Relaxed surfaces of ZnAu7 (I4/mmm)

Miller indices refer to the conventional cell with roughly a = 4.1 Å, c = 16.4 Å. A slab's termination, or an adsorbate's site, needn't be the most stable one. Unless it was free, the lattice is the bulk crystal's, which may come from another functional.

A (001) slab with O added as an adsorbate (56 Au, 1 O and 8 Zn atoms), relaxed in r2SCAN with the first 32 atoms held:
65
Lattice="8.1346 0 0 0 8.1346 0 0 0 28.6789" pbc="T T F"
Au 2.034 2.034 5.92
Au 6.101 2.034 5.92
Au 2.034 6.101 5.92
Au 6.101 6.101 5.92
Au 0 0 5.981
Au 4.067 0 5.981
Au 0 4.067 5.981
Au 4.067 4.067 5.981
Au 2.034 0 8.062
Au 6.101 0 8.062
Au 0 2.034 8.062
Au 4.067 2.034 8.062
Au 2.034 4.067 8.062
Au 6.101 4.067 8.062
Au 0 6.101 8.062
Au 4.067 6.101 8.062
Au 0 0 10.051
Au 4.067 0 10.051
Zn 2.034 2.034 10.051
Zn 6.101 2.034 10.051
Au 0 4.067 10.051
Au 4.067 4.067 10.051
Zn 2.034 6.101 10.051
Zn 6.101 6.101 10.051
Au 2.034 0 12.046
Au 6.101 0 12.046
Au 0 2.034 12.046
Au 4.067 2.034 12.046
Au 2.034 4.067 12.046
Au 6.101 4.067 12.046
Au 0 6.101 12.046
Au 4.067 6.101 12.046
Au 0 0.004 14.165
Au 2.034 2.028 14.225
Au 6.101 2.028 14.225
Au 0 4.063 14.168
Au 4.067 4.06 14.16
Au 2.027 6.086 14.219
Au 6.107 6.086 14.219
Au 4.067 8.122 14.157
Au 4.067 2.017 16.324
Au 0 6.092 16.349
Au 4.067 6.08 16.33
Au 2.03 8.111 16.336
Au 6.105 8.111 16.336
Au 0 2.032 16.352
Au 2.031 4.052 16.372
Au 6.104 4.052 16.372
Zn 4.067 4.068 18.092
Zn 4.067 8.058 18.112
Zn 0 0.039 18.198
Zn 0 4.083 18.152
Au 2.055 1.97 18.42
Au 6.08 1.97 18.42
Au 1.947 6.148 18.479
Au 6.188 6.148 18.479
Au 4.067 1.338 20.28
Au 0 2.589 20.287
Au 2.662 4.018 20.274
Au 5.473 4.018 20.274
Au 4.067 6.588 20.304
Au 1.549 0.156 20.465
Au 6.586 0.156 20.465
Au 0 5.269 20.45
O 0 7.148 21.408

A (001) slab with O added as an adsorbate (56 Au, 1 O and 8 Zn atoms), relaxed in r2SCAN with the first 32 atoms held:
65
Lattice="8.1346 0 0 0 8.1346 0 0 0 28.6789" pbc="T T F"
Au 2.034 2.034 5.92
Au 6.101 2.034 5.92
Au 2.034 6.101 5.92
Au 6.101 6.101 5.92
Au 0 0 5.981
Au 4.067 0 5.981
Au 0 4.067 5.981
Au 4.067 4.067 5.981
Au 2.034 0 8.062
Au 6.101 0 8.062
Au 0 2.034 8.062
Au 4.067 2.034 8.062
Au 2.034 4.067 8.062
Au 6.101 4.067 8.062
Au 0 6.101 8.062
Au 4.067 6.101 8.062
Au 0 0 10.051
Au 4.067 0 10.051
Zn 2.034 2.034 10.051
Zn 6.101 2.034 10.051
Au 0 4.067 10.051
Au 4.067 4.067 10.051
Zn 2.034 6.101 10.051
Zn 6.101 6.101 10.051
Au 2.034 0 12.046
Au 6.101 0 12.046
Au 0 2.034 12.046
Au 4.067 2.034 12.046
Au 2.034 4.067 12.046
Au 6.101 4.067 12.046
Au 0 6.101 12.046
Au 4.067 6.101 12.046
Au 0 4.073 14.147
Au 4.067 4.073 14.148
Au 2.027 2.015 14.214
Au 6.108 2.015 14.214
Au 2.041 6.124 14.231
Au 6.094 6.124 14.231
Au 0 8.133 14.164
Au 4.067 8.127 14.171
Au 4.067 1.993 16.298
Au 2.045 4.052 16.269
Au 6.09 4.052 16.269
Au 0 6.155 16.316
Au 2.03 0.009 16.428
Au 6.105 0.009 16.428
Au 0 2.008 16.37
Au 4.067 6.128 16.358
Zn 0 4.113 18.019
Zn 4.067 4.066 18.104
Zn 0 0.03 18.289
Zn 4.067 8.082 18.287
Au 2.101 2.054 18.407
Au 6.034 2.054 18.407
Au 2.008 6.015 18.381
Au 6.126 6.015 18.381
O 0 0.715 20.172
Au 0 2.899 20.248
Au 2.623 4.015 20.329
Au 5.512 4.015 20.329
Au 0 5.582 20.321
Au 4.067 1.514 20.399
Au 4.067 6.38 20.407
Au 1.897 7.838 20.507
Au 6.238 7.838 20.507

A (001) slab (56 Au and 8 Zn atoms), relaxed in r2SCAN with the first 32 atoms held:
64
Lattice="8.1346 0 0 0 8.1346 0 0 0 28.6789" pbc="T T F"
Au 2.034 2.034 5.92
Au 6.101 2.034 5.92
Au 2.034 6.101 5.92
Au 6.101 6.101 5.92
Au 0 0 5.981
Au 4.067 0 5.981
Au 0 4.067 5.981
Au 4.067 4.067 5.981
Au 2.034 0 8.062
Au 6.101 0 8.062
Au 0 2.034 8.062
Au 4.067 2.034 8.062
Au 2.034 4.067 8.062
Au 6.101 4.067 8.062
Au 0 6.101 8.062
Au 4.067 6.101 8.062
Au 0 0 10.051
Au 4.067 0 10.051
Zn 2.034 2.034 10.051
Zn 6.101 2.034 10.051
Au 0 4.067 10.051
Au 4.067 4.067 10.051
Zn 2.034 6.101 10.051
Zn 6.101 6.101 10.051
Au 2.034 0 12.046
Au 6.101 0 12.046
Au 0 2.034 12.046
Au 4.067 2.034 12.046
Au 2.034 4.067 12.046
Au 6.101 4.067 12.046
Au 0 6.101 12.046
Au 4.067 6.101 12.046
Au 2.032 2.03 14.218
Au 6.102 2.03 14.218
Au 0 4.062 14.166
Au 4.067 4.063 14.167
Au 2.034 6.097 14.22
Au 6.1 6.097 14.22
Au 0 8.131 14.166
Au 4.067 8.131 14.167
Au 0 2.028 16.347
Au 4.067 2.023 16.345
Au 2.038 4.061 16.346
Au 6.097 4.061 16.346
Au 0 6.089 16.343
Au 4.067 6.094 16.349
Au 2.031 8.127 16.343
Au 6.104 8.127 16.343
Zn 0 4.055 18.129
Zn 4.067 4.059 18.128
Zn 0 8.123 18.128
Zn 4.067 8.122 18.125
Au 2.035 2.027 18.445
Au 6.1 2.027 18.445
Au 2.028 6.099 18.449
Au 6.106 6.099 18.449
Au 4.067 1.402 20.326
Au 0 2.633 20.334
Au 2.649 4.06 20.327
Au 5.486 4.06 20.327
Au 0 5.47 20.33
Au 4.067 6.703 20.33
Au 1.417 8.132 20.331
Au 6.718 8.132 20.331
